Relaxed point defects in Be2BrF3 (P21)

Each is one defect in a periodic cell, named by the atoms that it adds and removes. Nearby atoms may have rearranged, and its site needn't be the most stable one. Unless it was free, the lattice is the bulk crystal's, which may come from another functional.

One F vacancy (Be16Br8F23, charge +1), loosely relaxed in r2SCAN:
47
Lattice="0 9.6929 0 -5.1897 4.8465 -6.6267 -5.5885 4.8465 6.7124" pbc="T T T"
Be -5.739 10.065 -5.745
Be -5.305 4.95 -5.37
F -6.402 15.399 -4.673
F -6.412 10.617 -4.567
F -4.559 13.666 -4.484
Be -7.099 15.957 -3.38
Be -3.52 3.791 -3.303
Be -7.201 11.112 -3.27
F -2.792 5.145 -3.049
F -8.202 14.951 -2.965
F -2.702 10.025 -2.864
Be -2.846 8.606 -2.407
F -5.992 6.42 -2.285
F -6.121 11.239 -2.175
F -4.322 13.022 -2.061
F -4.218 8.195 -1.941
Be -5.294 12.148 -1.253
Be -5.264 7.274 -1.238
Br -1.343 8.4 -0.38
Br -1.436 3.625 -0.135
Br -6.745 8.465 -0.134
Br -6.754 13.358 -0.127
Br -4.093 6.075 0.204
Br -4.091 10.922 0.156
Br -9.473 10.986 0.228
Br -9.477 15.729 0.36
Be -5.553 9.709 1.276
Be -5.566 14.522 1.318
F -6.557 10.61 2.018
F -6.54 15.416 2.099
F -4.756 8.856 2.275
F -4.751 13.626 2.263
F -2.533 2.807 2.967
F -8.044 7.571 3.049
F -2.653 7.642 3.083
Be -7.28 15.96 3.336
Be -3.66 3.79 3.361
Be -3.704 8.736 3.422
Be -7.224 10.967 3.355
F -7.772 12.434 3.393
F -3.073 5.193 3.664
F -6.224 6.503 4.46
F -6.093 10.969 4.458
F -4.378 12.88 4.618
F -4.481 8.316 4.713
Be -5.343 11.974 5.327
Be -5.421 7.367 5.422

One Br vacancy (Be16Br7F24, charge +1), loosely relaxed in r2SCAN:
47
Lattice="0 9.6929 0 -5.1897 4.8465 -6.6267 -5.5885 4.8465 6.7124" pbc="T T T"
Be -5.284 9.747 -5.327
Be -5.645 14.222 -5.104
F -6.333 10.597 -4.618
F -6.302 15.4 -4.502
F -4.509 8.823 -4.396
F -4.468 13.651 -4.435
F -7.689 12.534 -3.608
Be -7.097 11.096 -3.346
Be -7.123 15.993 -3.27
Be -3.444 3.79 -3.217
Be -3.484 8.647 -3.225
F -2.766 5.15 -2.98
F -2.767 10.006 -2.988
F -8.217 14.941 -2.962
F -6.035 11.218 -2.217
F -6.09 6.433 -2.132
F -4.283 8.201 -1.977
F -4.274 13.007 -2.008
Be -5.271 7.332 -1.188
Be -5.257 12.106 -1.23
Br -1.255 8.649 -0.258
Br -1.273 3.538 -0.091
Br -6.757 8.56 -0.084
Br -6.747 13.289 -0.128
Br -4.066 6.092 0.199
Br -4.054 10.931 0.207
Br -9.438 15.784 0.242
Be -5.532 9.726 1.328
Be -5.541 14.529 1.274
F -6.554 15.409 2.027
F -6.509 10.606 2.116
F -4.728 8.818 2.298
F -4.733 13.66 2.25
F -2.55 2.825 3.023
F -7.97 7.586 3.102
F -8.016 12.422 3.115
Be -7.314 15.885 3.271
Be -3.668 3.852 3.378
Be -3.623 8.699 3.383
Be -7.3 11.078 3.36
F -3.035 5.252 3.634
F -6.19 6.425 4.391
F -6.255 11.252 4.52
F -4.413 13.018 4.647
F -4.376 8.168 4.679
Be -5.65 7.588 5.128
Be -5.375 12.12 5.411

One interstitial Be atom (Be17Br8F24, charge +2), loosely relaxed in r2SCAN:
49
Lattice="0 9.6929 0 -5.1897 4.8465 -6.6267 -5.5885 4.8465 6.7124" pbc="T T T"
Be -5.373 9.795 -5.383
Be -5.419 14.445 -5.255
F -6.273 5.783 -4.576
F -6.355 10.677 -4.63
F -4.569 8.89 -4.4
F -4.507 13.64 -4.366
F -7.712 7.661 -3.556
Be -7.167 11.141 -3.395
Be -3.562 8.693 -3.281
Be -7.092 15.959 -3.327
Be -3.501 3.74 -3.197
F -2.735 5.105 -2.966
F -2.663 9.878 -3.003
F -6.051 6.316 -2.158
F -6.123 11.264 -2.206
F -4.166 8.016 -2.063
F -4.339 13.057 -1.948
Be -5.211 7.205 -1.252
Be -5.222 12.03 -1.281
Br -6.671 8.467 -0.175
Br -1.298 8.561 -0.177
Br -1.338 3.653 -0.136
Br -6.797 13.347 -0.041
Br -4.022 6.03 0.202
Br -9.363 10.879 0.202
Br -4.07 10.926 0.187
Br -9.461 15.791 0.227
Be -5.502 9.653 1.181
Be -7.718 11.844 1.232
Be -5.407 4.969 1.438
F -6.697 10.727 1.883
F -6.465 5.803 2.112
F -4.879 8.933 2.347
F -4.737 13.62 2.301
F -8.08 12.317 2.754
F -2.655 7.67 2.989
F -8.044 7.51 3.195
Be -3.63 3.83 3.429
Be -3.705 8.729 3.397
Be -7.294 10.984 3.449
Be -7.257 15.891 3.39
F -3.045 5.247 3.609
F -3.014 10.086 3.614
F -6.223 11.356 4.401
F -6.191 6.407 4.513
F -4.429 8.249 4.695
F -4.392 13.068 4.704
Be -5.494 7.438 5.38
Be -5.382 12.196 5.452

One Be vacancy (Be15Br8F24, charge -2), loosely relaxed in r2SCAN:
47
Lattice="0 9.6929 0 -5.1897 4.8465 -6.6267 -5.5885 4.8465 6.7124" pbc="T T T"
Be -5.349 14.553 -5.401
Be -5.304 9.745 -5.342
F -6.363 15.415 -4.658
F -6.287 10.608 -4.541
F -4.533 13.67 -4.454
F -4.478 8.854 -4.405
F -7.628 12.468 -3.414
Be -7.128 15.887 -3.373
Be -3.497 3.856 -3.268
Be -3.484 8.715 -3.183
Be -7.038 11.073 -3.238
F -2.873 5.222 -2.983
F -8.162 10.029 -2.962
F -2.791 10.1 -2.999
F -5.981 6.335 -2.324
F -5.971 11.146 -2.125
F -4.335 13.045 -2.072
F -4.355 8.253 -2.005
Be -5.399 7.352 -1.276
Be -5.119 12.04 -1.166
Br -6.88 8.421 -0.283
Br -1.329 8.487 -0.195
Br -1.295 3.705 -0.137
Br -6.679 13.349 -0.106
Br -4.1 6.105 0.138
Br -3.919 10.977 0.154
Br -9.468 10.92 0.252
Br -9.452 15.815 0.251
Be -5.517 14.591 1.283
F -6.69 10.754 2.031
F -6.522 15.434 2.1
F -4.671 13.728 2.24
F -4.712 8.411 2.409
F -2.583 2.752 3.026
F -8 7.645 3.093
Be -7.308 11.08 3.266
F -7.996 12.524 3.259
Be -7.282 15.996 3.33
Be -3.652 3.807 3.398
Be -3.707 8.59 3.404
F -3.021 10.02 3.616
F -6.229 6.482 4.479
F -6.28 11.178 4.514
F -4.519 12.999 4.595
F -4.338 8.207 4.839
Be -5.469 12.097 5.389
Be -5.408 7.346 5.455

One interstitial F atom (Be16Br8F25, charge -1), loosely relaxed in r2SCAN:
49
Lattice="0 9.6929 0 -5.1897 4.8465 -6.6267 -5.5885 4.8465 6.7124" pbc="T T T"
Be -5.259 9.766 -5.39
Be -4.905 5.589 -4.671
F -6.265 10.62 -4.596
F -4.465 8.834 -4.499
F -6.452 15.371 -4.529
F -4.399 4.154 -4.327
F -4.329 6.551 -3.708
Be -7.077 11.095 -3.369
Be -3.554 8.342 -3.293
Be -7.234 15.888 -3.302
Be -3.393 3.787 -3.217
F -2.862 9.827 -3.005
F -8.134 10.009 -3.019
F -2.42 4.962 -2.942
F -6.032 11.289 -2.223
F -6.31 6.385 -2.056
F -4.422 8.208 -1.974
F -4.252 13.092 -1.96
Be -5.374 7.286 -1.235
Be -5.229 12.157 -1.241
Br -1.429 8.295 -0.286
Br -1.338 3.703 -0.133
Br -6.794 8.564 -0.098
Br -6.739 13.294 -0.1
Br -9.508 10.895 0.074
Br -4.014 10.907 0.107
Br -4.178 6.072 0.191
Br -9.383 15.795 0.232
Be -5.505 9.731 1.222
Be -5.592 14.529 1.321
F -6.443 10.645 1.996
F -6.585 15.366 2.117
F -4.719 8.795 2.15
F -4.75 13.663 2.27
F -2.679 2.724 3.013
F -8.153 7.405 3.082
F -2.638 7.589 3.053
F -7.777 12.397 3.231
Be -3.697 3.816 3.412
Be -3.756 8.62 3.36
Be -7.113 11.014 3.364
Be -7.442 15.75 3.373
F -3.134 9.998 3.675
F -5.935 11.119 4.367
F -6.42 6.353 4.518
F -4.624 8.117 4.542
F -4.431 13.081 4.69
Be -5.566 7.258 5.407
Be -5.45 12.154 5.423
